Relaxed structures: Cmc21 Si2N2O(110) on Fd-3m C(100)

1 cell of Si2N2O(110) on 4 of C(100), with [001] along [011]; the film is strained by +3.8% and −3.5% in the plane and +0.5% along its normal. The learned potential PET-MAD placed the film on the substrate, for up to three pairs of terminations. DFT then relaxed up to 6 Å on each side of the interface, with the rest of the substrate held and the rest of the film rigid, and the same atoms of each slab alone.

The slab of Fd-3m C(100) alone (64 C and 8 H atoms), relaxed in r2SCAN+rVV10:
72
Lattice="5.0329 0 0 0 5.0329 0 0 0 28" pbc="T T F"
H 2.271 1.26 6.945
H 4.787 1.26 6.945
H 2.271 3.776 6.945
H 4.787 3.776 6.945
H 1.155 1.256 7.71
H 3.671 1.256 7.71
H 1.155 3.772 7.71
H 3.671 3.772 7.71
C 0.148 1.259 7.962
C 2.665 1.259 7.962
C 0.148 3.776 7.962
C 2.665 3.776 7.962
C 2.511 0.001 8.797
C 5.028 0.001 8.797
C 2.511 2.517 8.797
C 5.028 2.517 8.797
C 1.256 0 9.696
C 3.773 0 9.696
C 1.256 2.517 9.696
C 3.773 2.517 9.696
C 1.259 1.258 10.579
C 3.775 1.258 10.579
C 1.259 3.775 10.579
C 3.775 3.775 10.579
C 0 1.258 11.467
C 2.516 1.258 11.467
C 0 3.774 11.467
C 2.516 3.774 11.467
C 0 0 12.353
C 2.517 0 12.353
C 0 2.517 12.353
C 2.517 2.517 12.353
C 1.258 0 13.243
C 3.775 0 13.243
C 1.258 2.517 13.243
C 3.775 2.517 13.243
C 1.258 1.258 14.132
C 3.775 1.258 14.132
C 1.258 3.775 14.132
C 3.775 3.775 14.132
C 0 1.258 15.022
C 2.517 1.258 15.022
C 0 3.775 15.022
C 2.517 3.775 15.022
C 0 0 15.912
C 2.517 0 15.912
C 0 2.517 15.912
C 2.517 2.517 15.912
C 1.258 0 16.801
C 3.775 0 16.801
C 1.258 2.517 16.801
C 3.775 2.517 16.801
C 1.266 1.258 17.691
C 3.759 1.258 17.691
C 1.268 3.775 17.691
C 3.759 3.775 17.692
C 5.029 1.257 18.517
C 5.03 3.772 18.516
C 2.513 1.258 18.659
C 2.512 3.774 18.661
C 5.027 5.03 19.348
C 5.027 2.515 19.351
C 2.513 0.001 19.609
C 2.511 2.515 19.609
C 1.161 0 20.408
C 1.16 2.515 20.41
C 3.862 2.516 20.41
C 3.864 5.032 20.409
C 0.686 1.257 21.088
C 4.344 1.258 21.085
C 0.687 3.775 21.087
C 4.345 3.774 21.085

The strained slab of Cmc21 Si2N2O(110) alone (16 N, 8 O and 16 Si atoms), relaxed in r2SCAN+rVV10:
40
Lattice="5.0329 0 0 0 5.0329 0 0 0 30.24" pbc="T T F"
N 3.608 3.857 6.549
Si 2.088 3.528 6.921
O 1.501 2.054 7.019
N 1.066 4.631 7.645
Si 4.377 4.426 7.905
Si 1.885 0.998 8.227
N 3.592 0.85 8.497
O 4.249 3.414 9.198
Si 4.41 1.867 9.639
N 1.091 1.473 9.683
Si 1.896 1.333 11.216
N 3.603 1.686 11.16
O 1.66 4.867 11.766
N 1.074 2.37 12.321
Si 4.408 2.153 12.62
Si 1.888 3.764 12.925
N 3.588 3.546 13.222
O 4.186 1.055 13.787
Si 4.407 4.584 14.33
N 1.081 4.227 14.387
Si 1.893 4.118 15.909
N 3.602 4.465 15.854
O 1.66 2.62 16.461
N 1.074 0.123 17.015
Si 4.408 4.939 17.315
Si 1.888 1.516 17.62
N 3.588 1.298 17.916
O 4.186 3.841 18.481
Si 4.41 2.336 19.022
N 1.083 1.982 19.077
Si 1.894 1.798 20.594
N 3.605 2.188 20.551
O 1.725 0.252 21.031
N 1.075 2.815 21.733
Si 4.4 2.666 22.008
Si 1.863 4.271 22.322
N 3.585 4.074 22.573
O 4.02 1.613 23.222
Si 4.606 0.136 23.306
N 1.092 4.836 23.681
